Relaxed structures: amorphous Al54Zr46 oxide

A learned potential made each cell by melting and quenching, and DFT then relaxed it at 0 K.

A cell of the glass, with its volume free (Al20O64Zr17), relaxed in r2SCAN+rVV10:
101
Lattice="10.3736 0 0 0 10.3736 0 0 0 10.3736" pbc="T T T"
Al 8.258 8.726 0.09
O 2.077 9.835 0.115
Zr 7.043 3.7 0.243
Al 9.387 0.887 0.299
O 3.043 1.851 0.291
O 0.823 4.712 0.345
O 3.837 7.318 0.415
Al 0.759 8.522 0.497
O 8.829 4.501 0.635
O 5.665 2.192 0.728
O 6.749 7.861 0.73
O 4.741 9.897 0.696
O 9.368 7.729 1.227
O 1.507 7.036 1.485
Zr 6.379 0.545 1.625
O 8.294 10.17 1.557
Zr 1.7 0.954 1.716
Zr 4.079 3.404 1.687
O 10.12 1.655 1.778
O 6.108 4.59 1.835
O 3.351 5.275 1.842
Zr 10.085 5.751 1.839
O 0.599 9.565 1.987
Al 3.216 7.024 2.162
O 7.675 2.419 2.449
Zr 6.451 6.673 2.373
O 2.408 2.768 2.612
O 4.787 7.843 2.685
O 8.183 5.659 3.057
Zr 9.386 9.134 3.066
O 0.528 4.708 3.184
O 2.679 0.201 3.313
Al 9.173 1.915 3.371
O 5.103 2.785 3.427
O 5.806 10.325 3.504
Zr 6.94 3.911 3.704
O 7.477 8.083 3.699
O 2.658 7.628 3.752
O 10.03 7.235 3.938
Al 1.565 3.615 4.005
O 5.666 5.69 3.956
Zr 4.103 9.254 3.975
O 8.488 0.377 4.131
O 0.544 2.026 4.215
Al 8.418 6.837 4.649
O 0.377 9.678 4.562
O 8.605 2.998 4.875
O 3.108 4.097 4.875
Al 1.631 0.604 4.975
Zr 1.245 7.945 5.028
Al 4.369 2.865 5.051
Zr 7.127 9.853 5.373
O 3.402 1.449 5.484
O 7.642 5.529 5.537
O 5.852 3.74 5.633
O 2.608 9.499 5.634
Al 5.598 5.603 5.67
O 0.818 4.073 5.762
O 5.203 8.983 5.768
Al 10.162 2.634 5.896
O 8.482 8.145 6.007
O 4.079 6.407 6.072
O 6.024 0.955 6.421
O 0.728 1.244 6.495
Zr 2.438 4.897 6.696
O 1.432 6.833 6.741
Zr 4.104 0.132 6.883
Zr 7.656 4.005 6.921
O 8.128 10.292 7.295
O 9.228 2.865 7.429
O 6.065 5.602 7.421
O 3.863 3.518 7.502
Al 4.377 7.316 7.589
Al 9.03 8.798 7.594
O 0.427 9.264 7.613
Al 1.657 8.06 8.02
O 3.309 8.705 7.971
Al 0.826 0.636 8.139
O 2.588 1.025 8.316
O 1.526 3.94 8.446
O 8.476 5.089 8.44
O 3.538 5.955 8.424
Zr 6.861 1.058 8.473
O 6.386 3.187 8.47
Al 4.975 4.577 8.601
O 4.899 0.566 8.719
Al 7.094 6.478 8.729
O 5.695 7.796 8.662
Al 2.876 2.794 8.938
O 8.334 7.769 8.855
Zr 9.965 3.716 9.349
O 0.296 1.683 9.506
O 1.178 7.342 9.488
O 6.168 5.387 9.823
Al 3.54 0.272 9.899
O 8.256 2.084 9.915
O 7.069 10.1 9.916
O 3.849 4.023 9.964
O 9.778 9.653 9.955
Zr 2.481 5.797 10.235
Al 5.215 8.313 10.323

A cell of the glass, with its volume free (Al20O64Zr17), relaxed in r2SCAN+rVV10:
101
Lattice="10.6051 0 0 0 10.6051 0 0 0 10.6051" pbc="T T T"
Zr 7.295 1.275 0.195
O 5.317 0.462 0.271
O 1.444 4.822 0.267
Al 3.389 5.131 0.323
O 2.302 2.145 0.805
Zr 9.052 9.007 0.849
Al 5.583 9.403 0.834
O 4.821 6.2 0.913
O 10.402 2.53 0.978
O 5.787 2.881 1.016
Al 0.539 6.305 0.984
O 7.716 7.01 0.958
O 3.847 8.866 0.959
O 0.705 9.737 0.966
O 7.329 9.899 0.962
O 9.817 5.058 1.332
O 2.075 7.149 1.539
O 10.137 7.467 1.979
Zr 1.242 3.359 2.107
O 3.112 4.521 2.069
Al 8.416 5.887 2.132
O 7.818 1.778 2.161
Zr 3.914 7.369 2.419
Al 6.71 3.097 2.477
O 5.701 8.681 2.58
O 9.472 10.161 2.632
Al 0.554 9.702 2.81
O 7.334 4.671 2.851
O 10.599 2.297 3.472
O 1.783 0.048 3.61
O 2.373 2.654 3.685
O 5.505 2.717 3.732
Al 10.446 6.947 3.671
Zr 8.922 1.196 3.838
O 4.574 5.901 3.782
Zr 3.882 3.929 3.865
O 8.818 6.346 3.851
O 0.983 5.654 3.988
Al 5.939 9.507 4.138
O 3.611 8.33 4.21
O 0.339 8.507 4.21
O 7.091 0.252 4.42
O 4.61 0.09 4.471
Al 1.167 1.653 4.734
Al 3.013 9.991 4.704
O 8.174 2.887 4.794
Al 5.757 1.377 4.897
Zr 8.008 4.813 5.045
O 10.339 0.444 5.289
Zr 4.761 6.954 5.484
O 6.079 8.5 5.605
Al 0.316 9.433 5.716
O 3.154 4.088 5.768
O 6.287 5.555 5.851
O 2.497 1.265 5.997
O 0.712 3.001 6.036
Zr 1.339 5.311 5.986
O 2.018 9.441 6.104
O 9.745 5.208 6.201
O 2.935 6.644 6.284
O 5.741 2.061 6.425
Al 2.447 2.86 6.936
O 9.811 8.842 6.943
O 7.628 4.102 7.372
O 8.647 1.755 7.491
Al 6.957 2.39 7.549
Zr 9.845 3.466 7.491
O 4.576 9.913 7.516
O 0.908 6.59 7.594
Al 6.629 5.68 7.668
O 5.025 6.911 7.653
O 7.684 7.098 7.755
Zr 2.704 10.563 7.756
O 1.584 4.23 7.873
Zr 6.145 8.841 7.892
Al 3.223 7.046 7.986
Zr 9.242 10.466 8.196
O 3.124 1.975 8.346
Zr 9.659 7.15 8.263
O 0.624 0.258 8.402
O 7.234 10.384 8.414
O 2.598 8.571 8.559
O 6.147 2.278 9.139
O 9.891 5.077 9.072
Al 1.211 5.483 9.125
O 10.514 2.695 9.216
O 6.417 5.413 9.443
O 2.917 6.177 9.468
O 9.165 8.696 9.451
O 5.882 8.326 9.947
O 2.624 0.091 9.963
O 4.255 3.89 10.024
O 0.504 7.137 10.024
Al 6.159 3.798 10.116
Zr 3.974 1.865 10.228
O 9.239 0.464 10.272
Zr 0.708 1.145 10.337
O 7.968 3.363 10.453
Al 9.667 3.809 10.508
Zr 2.177 8.649 10.502
Al 6.241 6.736 10.601

A cell of the glass, with its volume free (Al20O64Zr17), relaxed in r2SCAN+rVV10:
101
Lattice="10.5341 0 0 0 10.5341 0 0 0 10.5341" pbc="T T T"
Al 6.988 2.711 0.206
Zr 5.435 10.39 0.307
Zr 3.019 2.283 0.402
Zr 9.779 4.713 0.516
O 9.955 9.97 0.533
O 4.203 8.284 0.569
O 5.104 2.191 0.817
Zr 7.761 7.513 0.874
O 2.916 4.212 1.03
Zr 4.38 6.229 0.957
O 6.746 9.309 1.403
Zr 0.307 0.903 1.515
O 1.782 9.671 1.563
O 8.162 5.427 1.681
O 10.367 3.188 1.786
Zr 0.353 7.821 1.77
O 0.466 5.754 1.937
O 7.227 2.873 1.965
O 5.379 4.729 2.006
O 2.231 1.632 2.263
Al 1.929 4.894 2.306
O 9.024 8.035 2.348
O 4.673 0.003 2.448
Al 5.507 3.012 2.409
O 6.077 7.086 2.405
O 2.957 6.343 2.496
O 9.177 1.021 2.59
Al 6.78 5.492 2.794
Al 2.953 10.142 2.862
Zr 8.953 3.181 3.317
Zr 5.684 8.935 3.337
O 1.137 8.065 3.642
O 2.105 3.88 3.732
O 3.638 8.679 3.653
Al 1.706 2.014 3.98
O 1.781 0.162 4.126
Al 8.563 0.443 4.097
O 4.956 3.003 4.074
O 7.325 4.499 4.134
Al 2.774 7.196 4.077
O 7.318 9.759 4.262
O 0 2.241 4.47
O 7.791 1.941 4.567
O 9.771 4.604 4.57
O 4.372 6.203 4.745
Al 0.808 9.364 4.795
O 7.255 7.136 4.93
O 9.687 9.9 4.923
Al 8.4 8.569 5.23
Zr 3.329 4.504 5.26
O 1.948 6.158 5.323
O 2.321 2.364 5.582
Zr 6.414 3.156 5.582
O 9.69 7.377 5.592
O 5.358 8.703 5.566
Zr 8.483 5.644 5.831
Al 5.626 6.909 5.802
Zr 0.322 3.635 6.09
O 1.618 8.718 6.229
O 6.327 5.213 6.352
O 4.617 3.387 6.615
Al 0.712 6.966 6.574
O 8.263 3.631 6.652
O 3.968 0.225 6.828
O 10.323 5.379 6.913
O 7.829 9.004 6.916
O 6.701 1.462 7.015
Zr 5.987 10.034 7.023
O 2.198 4.164 7.057
Zr 3.249 2.095 7.306
Al 2.542 9.761 7.303
O 4.952 6.959 7.509
O 1.668 0.642 7.824
O 10.32 2.629 7.765
O 7.881 6.368 7.974
O 1.929 6.518 8.029
O 10.326 7.811 8.087
Zr 8.208 2.388 8.207
Al 8.589 7.986 8.159
Al 3.506 7.194 8.443
Zr 6.154 5.47 8.52
O 9.267 0.594 8.708
Al 0.355 1.279 8.723
O 3.007 8.84 8.708
Al 2.291 4.776 8.763
O 5.654 9.811 8.91
O 3.003 3.092 9.089
O 6.451 3.517 9.142
Al 0.537 6.844 9.352
O 3.804 5.72 9.471
O 0.781 5.027 9.684
O 8.026 8.69 9.671
O 8.674 3.24 10.088
Al 8.54 10.303 10.092
O 7.231 0.984 10.286
O 0.986 1.698 10.311
O 6.24 6.368 10.332
O 3.433 0.28 10.421
O 9.613 6.784 10.517
O 1.53 7.723 10.525
Al 2.702 9.108 10.533
